Relaxed structures from a DFT study of an O vacancy near the interface of amorphous HfO2 on amorphous InGa3Zn2O8

They can include metastable forms and reference structures, such as a clean host or a free molecule. Learned potentials proposed many of the starting structures, and made any amorphous part.

A reaction's end (Ga30H2Hf40In10O159Zn20, charge +2), relaxed in r2SCAN:
261
Lattice="11 0 0 0 11 0 0 0 25.96" pbc="T T T"
O 6.335 8.383 -0.001
Ga 0.91 4.818 0.213
O 0.671 1.319 0.353
Ga 1.851 9.359 0.562
O 4.56 5.733 0.744
O 4.311 10.992 0.657
O 10.333 5.831 0.949
O 0.523 8.103 0.863
O 3.489 8.459 0.908
Zn 4.821 1.886 0.993
In 9.762 2.451 1.077
O 7.756 9.954 1.31
Zn 7.338 0.85 1.711
O 1.882 5.525 1.68
O 7.225 5.869 1.714
Zn 7.12 7.982 1.783
In 9.845 9.804 1.815
O 1.109 10.389 1.952
Ga 1.451 1.312 2.098
Zn 5.743 4.588 2.073
Ga 4.538 9.787 2.094
O 3.203 2.042 2.166
O 6.27 2.646 2.152
O 0.642 3.064 2.328
Ga 0.565 6.796 2.277
O 9.389 0.869 2.446
O 9.061 7.782 2.354
Ga 8.934 5.653 2.546
In 3.518 6.78 2.458
O 8.976 3.754 2.576
Zn 2.682 3.85 2.7
O 5.276 8.097 2.86
O 5.82 0.076 2.951
O 1.772 7.882 3.158
O 4.275 4.916 3.389
O 3.408 10.191 3.508
Zn 7.588 2.926 3.628
O 10.636 5.836 3.566
Zn 4.116 1.04 3.693
Ga 1.566 9.694 3.737
Ga 0.175 4.09 3.82
O 10.332 9.679 3.99
O 1.205 0.815 4.052
O 8.225 6.087 4.321
Ga 6.787 10.693 4.449
In 10.111 0.832 4.475
In 9.084 7.997 4.503
O 1.904 4.266 4.572
Ga 5.476 7.922 4.717
O 7.125 8.934 4.717
O 8.04 1.048 4.896
O 3.522 6.925 4.877
O 10.295 3.012 5.023
Ga 3.471 5.073 5.148
O 3.74 2.103 5.193
O 6.709 3.614 5.162
Ga 7.262 5.273 5.605
O 1.627 9.332 5.592
O 5.932 6.508 5.768
O 5.859 0.344 5.909
In 1.919 1.497 5.927
Zn 5.095 3.002 6.148
Ga 2.787 8.06 6.097
O 4.584 8.775 6.338
O 9.749 7.99 6.478
O 10.851 0.421 6.552
Ga 7.406 1.267 6.695
Zn 0.015 9.415 6.653
Ga 10.436 3.548 6.766
O 4.038 4.573 6.852
Ga 4.7 10.506 7.028
O 2.996 0.165 7.294
O 1.065 2.827 7.296
O 10.518 5.265 7.384
O 7.93 5.36 7.368
Zn 5.713 7.373 7.433
O 9.056 2.492 7.499
O 6.279 2.425 7.586
Ga 9.123 6.783 7.697
O 2.076 7.424 7.679
O 8.268 10.925 7.732
Ga 9.884 0.834 8.084
Zn 1.131 5.768 8.088
O 7.425 7.866 8.286
O 5.679 10.584 8.584
In 7.667 3.706 8.687
O 0.416 9.785 8.665
Ga 4.229 4.682 8.765
Ga 7.297 9.652 8.821
Ga 2.186 10.426 8.769
O 4.588 6.727 8.874
Zn 1.836 2.648 8.976
Zn 5.419 1.598 9.23
O 3.803 2.883 9.185
O 10.081 7.093 9.356
Ga 2.91 7.442 9.392
O 2.453 5.477 9.53
O 3.423 9.263 9.482
O 5.988 4.67 9.605
O 1.974 0.799 9.932
O 10.025 1.218 9.893
O 7.221 2.075 10.01
Ga 10.96 8.62 10.016
In 6.286 6.671 10.205
O 8.473 10.012 10.332
O 6.173 8.829 10.486
O 8.775 4.264 10.569
Ga 8.382 0.845 10.734
O 1.204 3.207 10.704
O 1.501 7.792 10.672
Ga 4.681 9.948 10.73
Ga 9.483 5.997 10.823
O 4.832 0.763 10.923
Zn 0.496 0.409 11.046
O 8.1 7.11 11.214
In 3.229 2.027 11.301
Ga 1.892 4.894 11.312
Zn 7.252 3.289 11.625
O 0.009 5.368 11.611
O 3.517 4.049 11.742
Ga 7.648 8.939 11.684
O 10.955 9.512 11.752
In 10.35 3.177 11.858
O 5.217 6.555 11.999
O 8.021 1.548 12.414
O 4.273 9.331 12.41
Ga 1.089 7.966 12.545
H 7.029 10.325 12.463
O 10.76 1.236 12.61
Ga 4.791 4.936 12.633
O 2.088 6.261 12.844
O 2.495 0.916 12.908
O 6.16 3.776 13.051
Zn 5.472 8.051 13.202
O 1.085 3.578 13.308
Zn 10.2 10.479 13.35
O 10.515 7.297 13.383
O 7.556 8.236 13.495
O 9.489 4.227 13.602
Zn 3.198 10.238 13.63
Hf 0.217 5.376 13.823
H 7.67 9.055 14.021
Hf 7.022 0.83 14.08
O 1.965 8.564 14.109
Hf 1.233 1.809 14.213
O 4.31 5.146 14.461
O 8.636 10.613 14.526
Hf 3.098 6.84 14.733
Zn 9.048 7.237 14.677
O 5.302 1.811 14.858
O 4.858 7.842 14.995
O 0.314 10.859 15.034
Hf 5.677 3.829 15.147
O 10.499 2.281 15.272
O 1.618 5.579 15.326
O 6.022 10.404 15.255
O 7.941 2.06 15.361
O 3.007 10.587 15.515
O 2.429 2.478 15.634
O 7.261 4.928 15.585
O 10.08 5.715 15.598
Hf 9.126 3.87 15.694
Hf 9.566 0.732 16.025
O 7.977 7.813 16.139
Hf 1.355 9.447 16.215
Hf 4.588 0.537 16.343
Hf 6.131 8.672 16.453
O 2.56 7.629 16.593
O 10.876 7.957 16.675
O 0.091 3.911 17.072
O 5.35 3.883 17.111
Hf 0.689 6.1 17.068
Hf 1.936 3.02 17.429
O 10.149 10.279 17.402
O 8.496 4.204 17.629
O 5.459 7.11 17.598
O 4.749 9.714 17.6
O 6.042 1.097 17.675
O 9.443 1.73 17.822
Hf 6.867 5.503 17.783
Hf 9.1 8.413 17.8
O 3.552 1.73 17.924
O 7.421 9.596 17.935
O 2.085 9.973 17.938
O 2.276 4.935 18.011
Hf 3.601 8.037 18.418
O 1.02 1.574 18.521
O 8.226 6.755 18.677
Hf 5.338 2.74 18.844
Hf 10.043 3.553 18.854
O 10.753 5.683 18.875
O 1.644 7.491 19.035
Hf 10.23 0.369 19.156
Hf 6.588 10.97 19.33
Hf 2.742 0.364 19.38
O 6.159 4.661 19.438
O 10.132 8.369 19.557
O 3.841 6.427 19.694
O 7.018 2.037 19.83
O 4.723 0.878 20.018
Hf 1.796 5.602 19.952
O 3.413 9.389 20.046
O 8.516 10.744 20.105
O 0.848 3.781 20.162
O 8.893 4.448 20.239
O 0.839 10.702 20.235
O 9.944 2.009 20.397
O 4.216 3.393 20.425
Hf 9.468 6.417 20.444
Hf 0.925 8.704 20.579
O 6.24 9.737 20.964
O 2.413 1.548 21.094
Hf 4.758 5.288 21.181
Hf 7.632 3.255 21.319
O 0.411 6.699 21.29
O 8.099 7.64 21.315
Hf 0.604 2.245 21.502
O 2.681 5.524 21.762
Hf 8.2 9.583 21.826
Hf 4.441 9.006 21.868
Hf 4.245 1.975 22.02
O 6.651 4.881 21.993
O 5.335 7.145 22.015
O 10.342 9.375 21.974
O 2.343 8.373 22.101
O 9.141 5.648 22.446
O 6.252 2.115 22.505
O 4.26 10.927 22.515
O 8.733 2.783 22.937
O 4.28 3.948 22.904
Hf 7.272 6.65 22.952
O 0.502 3.457 23.074
Hf 1.687 6.716 23.101
O 0.486 0.907 23.205
O 7.256 8.682 23.486
O 8.748 10.731 23.485
Hf 10.747 10.123 23.773
Hf 9.695 4.356 23.869
O 3.208 1.69 24
O 0.429 8.177 24.001
O 4.316 8.895 24.011
Hf 7.136 2.18 24.411
O 3.158 6.336 24.412
O 0.355 5.757 24.507
O 5.845 5.943 24.478
Hf 1.307 2.169 24.644
Hf 3.964 10.835 24.555
O 6.114 0.286 24.679
O 8.539 6.553 24.717
Hf 4.188 4.463 24.79
O 1.949 10.277 24.945
O 8.073 3.91 25.064
Hf 7.553 9.943 25.142
O 5.464 2.982 25.403
Hf 10.247 7.328 25.399
Hf 4.686 7.441 25.369
O 10.718 3.479 25.508
O 2.37 3.806 25.468
O 9.655 9.393 25.496
Zn 7.267 5.475 25.818
O 8.246 1.27 25.881

A reaction's end (Ga30H2Hf40In10O159Zn20, charge +2), relaxed in r2SCAN:
261
Lattice="11 0 0 0 11 0 0 0 25.96" pbc="T T T"
O 6.38 8.348 0.009
Ga 0.944 4.783 0.238
O 0.682 1.275 0.338
Ga 1.889 9.32 0.573
O 4.349 10.968 0.66
O 4.592 5.705 0.773
O 0.558 8.071 0.866
O 3.532 8.431 0.919
Zn 4.862 1.863 0.991
O 10.367 5.805 0.972
In 9.765 2.435 1.051
O 7.797 9.917 1.325
Zn 7.373 0.817 1.711
O 1.911 5.506 1.706
O 7.254 5.836 1.732
Zn 7.155 7.953 1.787
In 9.883 9.791 1.811
O 1.142 10.367 1.957
Ga 1.471 1.291 2.072
O 3.227 2.012 2.142
Zn 5.753 4.563 2.086
Ga 4.566 9.764 2.092
O 6.314 2.635 2.167
O 0.674 3.057 2.284
Ga 0.598 6.785 2.293
O 9.419 0.865 2.441
O 9.096 7.752 2.363
In 3.547 6.756 2.482
O 9.06 3.752 2.615
Ga 8.968 5.659 2.557
Zn 2.686 3.813 2.674
O 5.856 0.054 2.929
O 5.298 8.077 2.878
O 1.807 7.892 3.148
O 4.257 4.862 3.397
O 3.45 10.191 3.514
Zn 7.635 2.917 3.636
O 10.683 5.827 3.594
Zn 4.166 1.037 3.671
Ga 1.612 9.703 3.742
Ga 0.121 4.044 3.769
O 1.231 0.846 4.036
O 10.344 9.679 3.983
O 8.256 6.087 4.342
Ga 6.812 10.705 4.441
In 10.13 0.818 4.473
In 9.106 8 4.504
O 1.874 4.073 4.618
Ga 5.517 7.955 4.723
O 7.156 8.951 4.73
O 8.049 1.071 4.87
O 3.452 6.833 4.88
O 10.283 2.998 5.029
O 3.838 2.172 5.125
Ga 3.423 4.999 5.138
O 6.779 3.61 5.196
Ga 7.271 5.294 5.619
O 1.625 9.315 5.58
In 1.944 1.798 5.795
O 5.915 6.511 5.75
O 5.855 0.37 5.871
Ga 2.751 8.007 6.063
Zn 5.137 3.059 6.152
O 4.547 8.781 6.278
O 10.815 0.446 6.523
O 9.73 8.021 6.483
Zn 0.007 9.447 6.611
Ga 7.396 1.331 6.657
Ga 10.365 3.585 6.762
O 3.994 4.558 6.859
Ga 4.625 10.546 6.933
O 2.954 0.289 7.192
O 1.021 2.913 7.293
O 10.457 5.292 7.409
O 7.887 5.388 7.399
Zn 5.662 7.369 7.421
O 9.008 2.514 7.501
O 6.266 2.443 7.609
O 2.006 7.391 7.634
Ga 9.074 6.827 7.697
O 8.219 10.965 7.698
Ga 9.857 0.834 8.045
Zn 1.112 5.714 8.074
O 7.37 7.898 8.25
O 5.602 10.599 8.501
O 0.371 9.848 8.616
In 7.63 3.729 8.734
Ga 7.217 9.689 8.709
Ga 2.133 10.532 8.654
Ga 4.161 4.702 8.771
O 4.516 6.763 8.853
Zn 1.781 2.698 8.97
Zn 5.372 1.598 9.174
O 3.753 2.905 9.184
Ga 2.821 7.476 9.34
O 3.335 9.305 9.346
O 9.976 7.186 9.371
O 2.407 5.506 9.54
O 5.918 4.692 9.587
O 1.941 0.854 9.887
O 9.988 1.216 9.857
Ga 10.943 8.688 9.976
O 7.181 2.087 10.071
In 6.145 6.667 10.232
O 8.41 10.001 10.244
O 6.088 8.862 10.439
O 8.761 4.25 10.553
O 1.454 7.848 10.636
Ga 4.548 9.942 10.643
Ga 8.371 0.822 10.687
O 1.187 3.284 10.706
O 4.742 0.759 10.818
Ga 9.431 5.996 10.766
Zn 0.477 0.503 11.019
In 3.21 2.107 11.262
O 7.998 7.013 11.252
Ga 1.86 4.972 11.388
Ga 7.675 8.822 11.46
O 10.947 5.484 11.62
Zn 7.171 3.109 11.744
O 3.515 4.132 11.732
O 10.958 9.612 11.713
In 10.359 3.292 11.845
O 5.191 6.625 12.072
O 4.054 9.339 12.313
O 7.9 1.191 12.429
Ga 1.054 8.053 12.527
H 5.589 0.515 12.597
O 10.784 1.367 12.595
Ga 4.795 4.982 12.673
O 2.016 6.374 12.819
O 2.527 1.07 12.94
H 5.391 0.019 13.137
O 6.084 3.733 13.096
Zn 5.454 8.264 13.16
O 7.299 9.107 13.183
O 1.051 3.774 13.294
O 10.403 7.489 13.406
Zn 10.365 10.623 13.366
O 9.394 4.282 13.535
Zn 3.079 10.314 13.62
Hf 0.073 5.548 13.864
O 1.913 8.63 14.118
Hf 7.155 0.556 14.234
Hf 1.292 2.034 14.238
Zn 8.85 8.287 14.301
O 4.22 5.143 14.466
Hf 3.108 6.913 14.703
O 8.908 10.469 14.663
O 4.93 7.83 14.949
O 0.512 0.02 15.047
O 5.42 1.716 14.985
Hf 5.479 3.739 15.205
O 10.547 2.417 15.262
O 1.604 5.672 15.259
O 8.082 1.877 15.39
O 6.096 10.296 15.39
O 3.114 10.523 15.536
Hf 8.992 3.882 15.562
O 7.117 4.779 15.602
O 2.537 2.606 15.662
O 10.132 5.554 15.684
O 8.073 7.855 15.98
Hf 9.768 0.782 16.061
Hf 1.388 9.46 16.262
Hf 4.665 0.426 16.43
Hf 6.216 8.542 16.47
O 2.659 7.651 16.582
O 10.985 7.892 16.672
Hf 0.734 6 17.053
O 0.281 3.823 17.197
O 5.285 3.811 17.186
O 10.353 10.229 17.375
Hf 2.084 3.007 17.529
O 8.556 4.112 17.576
O 5.53 6.985 17.581
O 6.147 1.033 17.725
Hf 9.204 8.32 17.73
O 4.881 9.626 17.697
Hf 6.9 5.374 17.8
O 3.643 1.618 17.944
O 9.539 1.648 17.877
O 7.539 9.502 17.944
O 2.383 4.962 18.015
O 2.216 9.912 17.964
Hf 3.657 7.992 18.43
O 1.135 1.489 18.546
O 8.292 6.684 18.586
Hf 10.11 3.483 18.832
Hf 5.411 2.637 18.897
O 10.812 5.65 18.892
O 1.714 7.468 19.069
Hf 10.305 0.276 19.188
Hf 6.663 10.866 19.331
Hf 2.804 0.3 19.418
O 6.26 4.548 19.48
O 10.178 8.337 19.535
O 3.916 6.386 19.722
O 7.094 1.95 19.88
Hf 1.85 5.574 19.955
O 4.788 0.825 20.059
O 0.944 3.729 20.137
O 3.478 9.329 20.084
O 8.579 10.68 20.121
O 8.954 4.394 20.221
O 0.912 10.631 20.263
O 10.032 1.944 20.405
O 4.254 3.345 20.438
Hf 9.514 6.368 20.42
Hf 0.973 8.643 20.602
O 6.295 9.676 20.994
O 2.467 1.495 21.128
Hf 4.793 5.237 21.208
Hf 7.682 3.225 21.316
O 0.445 6.652 21.301
O 8.136 7.585 21.3
Hf 0.669 2.227 21.507
O 2.721 5.485 21.776
Hf 8.255 9.527 21.837
Hf 4.492 8.956 21.885
Hf 4.294 1.924 22.037
O 6.685 4.836 22.018
O 5.382 7.094 22.046
O 10.384 9.329 21.987
O 2.384 8.323 22.131
O 9.183 5.596 22.426
O 6.294 2.085 22.522
O 4.302 10.879 22.534
O 4.31 3.905 22.922
Hf 7.321 6.6 22.948
O 8.764 2.764 22.957
O 0.539 3.437 23.083
Hf 1.725 6.67 23.116
O 0.529 0.876 23.212
O 7.335 8.621 23.511
O 8.792 10.694 23.494
Hf 10.79 10.092 23.78
Hf 9.724 4.337 23.886
O 3.247 1.653 24.021
O 0.459 8.137 24.009
O 4.364 8.852 24.032
Hf 7.175 2.141 24.412
O 3.202 6.296 24.426
O 0.4 5.725 24.533
O 5.891 5.896 24.504
Hf 1.341 2.144 24.645
Hf 3.996 10.792 24.565
O 6.152 0.248 24.682
O 8.602 6.446 24.711
Hf 4.224 4.424 24.802
O 1.985 10.229 24.954
O 8.137 3.837 25.129
Hf 7.594 9.912 25.149
O 5.51 2.951 25.413
Hf 10.282 7.293 25.406
Hf 4.733 7.399 25.381
O 10.762 3.452 25.512
O 2.41 3.772 25.496
O 9.692 9.355 25.507
Zn 7.306 5.414 25.836
O 8.279 1.206 25.884

A reaction's end (Ga30H2Hf40In10O159Zn20, charge +2), relaxed in r2SCAN:
261
Lattice="11 0 0 0 11 0 0 0 25.96" pbc="T T T"
O 6.233 8.433 0.022
Ga 0.849 4.855 0.18
O 0.601 1.319 0.369
Ga 1.79 9.366 0.536
O 4.5 5.741 0.737
O 4.253 10.984 0.656
Zn 4.762 1.88 0.949
O 10.266 5.848 0.949
O 0.447 8.124 0.869
O 3.413 8.45 0.905
In 9.731 2.426 1.078
O 7.713 9.94 1.323
Zn 7.29 0.837 1.704
O 1.811 5.51 1.675
O 7.164 5.846 1.717
Zn 7.065 7.954 1.753
In 9.799 9.785 1.805
Zn 5.678 4.561 2.032
O 1.062 10.377 1.952
Ga 1.405 1.285 2.103
O 6.194 2.609 2.142
Ga 4.489 9.749 2.062
O 3.152 2.015 2.154
Ga 0.501 6.782 2.272
O 9.001 7.752 2.339
O 0.587 3.014 2.367
In 3.458 6.738 2.439
O 9.334 0.842 2.457
Ga 8.897 5.62 2.507
O 8.919 3.729 2.551
Zn 2.598 3.824 2.66
O 5.211 8.047 2.845
O 5.787 0.03 2.933
O 1.723 7.85 3.152
O 4.216 4.842 3.356
O 3.383 10.167 3.49
Zn 4.106 1.026 3.641
Zn 7.524 2.918 3.57
O 10.598 5.791 3.563
Ga 1.559 9.66 3.712
Ga 0.132 4.047 3.859
O 10.282 9.617 3.997
O 1.173 0.734 4.074
O 8.203 6.017 4.313
Ga 6.742 10.585 4.409
In 10.07 0.759 4.466
In 9.028 7.94 4.471
O 1.87 4.156 4.58
Ga 5.431 7.812 4.681
O 7.068 8.828 4.715
O 3.44 6.808 4.857
O 8.018 0.868 4.96
O 10.218 2.896 4.989
O 6.676 3.5 5.147
Ga 3.444 4.96 5.128
O 3.751 1.985 5.219
Ga 7.24 5.16 5.561
O 1.628 9.282 5.567
O 5.857 6.341 5.683
O 5.814 0.18 5.902
In 1.944 1.326 5.933
Ga 2.701 7.936 6.072
Zn 5.09 2.912 6.163
O 4.511 8.637 6.292
O 9.729 7.879 6.447
O 10.748 0.321 6.568
Zn 10.987 9.345 6.553
Ga 7.343 1.024 6.709
Ga 10.475 3.286 6.74
O 4.018 4.479 6.857
O 10.768 5.071 6.998
Ga 4.619 10.36 6.98
O 2.967 0.047 7.339
O 1.113 2.65 7.305
O 8.068 5.13 7.264
Zn 5.52 7.167 7.34
Ga 9.433 6.364 7.39
O 6.318 2.276 7.574
O 9.152 2.332 7.657
O 2.049 7.286 7.677
O 8.203 10.735 7.829
Zn 1.238 5.519 8.039
Ga 9.85 0.622 8.167
O 7.191 7.645 8.217
O 0.495 9.626 8.528
O 5.592 10.432 8.539
In 7.692 3.549 8.68
Ga 7.164 9.412 8.664
Ga 4.221 4.584 8.79
Ga 2.211 10.296 8.846
O 4.527 6.586 8.881
Zn 1.802 2.526 9.02
O 10.255 6.602 9.094
Zn 5.426 1.494 9.177
O 3.8 2.787 9.171
Ga 2.865 7.319 9.418
O 6.042 4.582 9.537
O 2.421 5.362 9.574
Ga 10.947 8.271 9.627
O 3.459 9.12 9.556
O 9.863 0.645 10.036
O 1.939 0.7 9.957
O 7.183 2.009 10.092
In 6.335 6.629 10.058
O 9.283 9.054 10.08
H 9.553 10.011 10.174
O 6.546 8.945 10.445
O 8.904 3.99 10.537
Ga 9.598 5.712 10.638
O 1.385 7.743 10.613
Ga 4.836 9.87 10.673
O 4.865 0.69 10.839
O 1.232 3.095 10.764
Ga 8.235 0.848 11.016
O 8.184 6.734 11.068
Zn 0.587 0.331 11.237
In 3.314 1.989 11.251
Ga 1.912 4.789 11.436
Ga 8.108 8.546 11.528
Zn 7.198 3.35 11.62
H 8.007 10.424 11.621
O 3.622 4.041 11.697
O 0.033 5.287 11.661
O 5.248 6.695 11.842
In 10.39 3.165 12.027
O 0.165 9.636 12.066
O 4.527 9.35 12.383
Ga 4.822 5.094 12.53
Ga 1.086 8.053 12.527
O 7.957 1.733 12.623
O 10.843 1.302 12.779
O 2.103 6.328 12.829
O 2.675 0.879 12.887
O 6.291 4.117 13.033
Zn 5.769 8.102 13.191
O 1.276 3.676 13.329
O 10.523 7.334 13.342
O 7.695 8.457 13.264
Zn 3.423 10.194 13.617
Zn 10.314 10.438 13.555
O 9.675 4.176 13.788
Hf 0.259 5.495 13.883
O 2.069 8.61 14.092
Hf 1.474 1.87 14.154
Hf 7.274 1 14.393
O 4.313 5.292 14.351
Zn 8.963 7.556 14.533
Hf 3.173 6.96 14.734
O 8.86 10.801 14.759
O 5.566 2.115 14.86
O 4.95 7.958 14.94
Hf 5.736 4.116 15.115
O 0.538 10.935 15.093
O 6.023 10.651 15.32
O 1.663 5.678 15.381
O 8.332 2.239 15.511
O 2.881 2.367 15.54
O 3.253 10.557 15.502
O 7.337 5.152 15.629
O 10.097 5.975 15.6
O 0.208 2.361 15.703
Hf 9.152 4.162 15.856
O 7.965 8.001 16.095
Hf 9.899 0.919 16.168
Hf 4.479 0.975 16.218
Hf 1.531 9.506 16.177
Hf 6.139 8.897 16.452
O 2.687 7.713 16.613
O 10.969 8.146 16.686
O 5.375 4.056 17.076
O 10.942 4.188 17.122
Hf 0.695 6.259 17.11
Hf 1.759 3.045 17.174
O 10.135 10.428 17.509
O 5.92 1.264 17.627
O 5.469 7.244 17.571
O 8.422 4.32 17.743
Hf 9.119 8.546 17.748
O 3.463 1.94 17.925
O 9.47 1.868 17.934
Hf 6.83 5.668 17.852
O 7.467 9.742 17.908
O 4.89 9.792 17.896
O 2.136 10.15 17.895
O 2.182 4.869 18.027
O 0.997 1.795 18.529
Hf 3.66 8.127 18.457
O 8.23 6.907 18.671
Hf 5.255 2.893 18.825
Hf 10.024 3.688 18.948
O 10.737 5.823 18.928
O 1.636 7.553 18.982
Hf 6.391 10.997 19.238
Hf 10.052 0.442 19.287
Hf 2.656 0.537 19.349
O 6.073 4.808 19.468
O 10.122 8.501 19.545
O 3.822 6.508 19.696
O 6.897 2.136 19.806
Hf 1.766 5.658 19.939
O 4.611 0.97 20.003
O 3.231 9.466 20.094
O 8.334 10.847 20.136
O 0.765 10.831 20.203
O 0.716 3.928 20.317
O 8.833 4.579 20.297
O 4.167 3.48 20.447
O 9.845 2.115 20.481
Hf 9.451 6.553 20.466
Hf 0.95 8.811 20.531
O 6.113 9.776 20.925
O 2.346 1.649 21.132
Hf 4.724 5.359 21.206
Hf 7.581 3.294 21.302
O 0.393 6.83 21.279
O 8.028 7.72 21.322
Hf 0.541 2.321 21.548
O 2.639 5.615 21.76
Hf 8.072 9.663 21.819
Hf 4.352 9.071 21.87
O 10.246 9.494 21.938
Hf 4.193 2.041 22.013
O 6.62 4.932 22.016
O 5.277 7.21 22.035
O 2.269 8.463 22.151
O 6.209 2.165 22.511
O 9.13 5.768 22.506
O 4.21 10.989 22.52
O 8.69 2.832 22.934
O 4.224 3.998 22.91
Hf 7.221 6.71 22.963
O 0.472 3.505 23.135
Hf 1.614 6.789 23.088
O 0.412 0.958 23.228
O 7.157 8.745 23.492
O 8.645 10.793 23.494
Hf 10.643 10.175 23.746
Hf 9.649 4.388 23.865
O 3.158 1.739 24.024
O 0.32 8.227 23.98
O 4.248 8.94 24.012
Hf 7.096 2.217 24.405
O 3.075 6.368 24.421
O 0.292 5.809 24.518
O 5.774 5.982 24.476
Hf 3.906 10.879 24.552
O 6.051 0.336 24.701
Hf 1.256 2.187 24.668
Hf 4.12 4.492 24.796
O 8.426 6.653 24.769
O 1.899 10.313 24.945
O 8.023 3.953 25.054
Hf 7.479 9.974 25.151
Hf 4.609 7.473 25.343
O 5.418 3.025 25.409
Hf 10.168 7.372 25.393
O 10.659 3.502 25.523
O 2.315 3.826 25.49
O 9.582 9.436 25.492
Zn 7.186 5.495 25.808
O 8.192 1.293 25.893
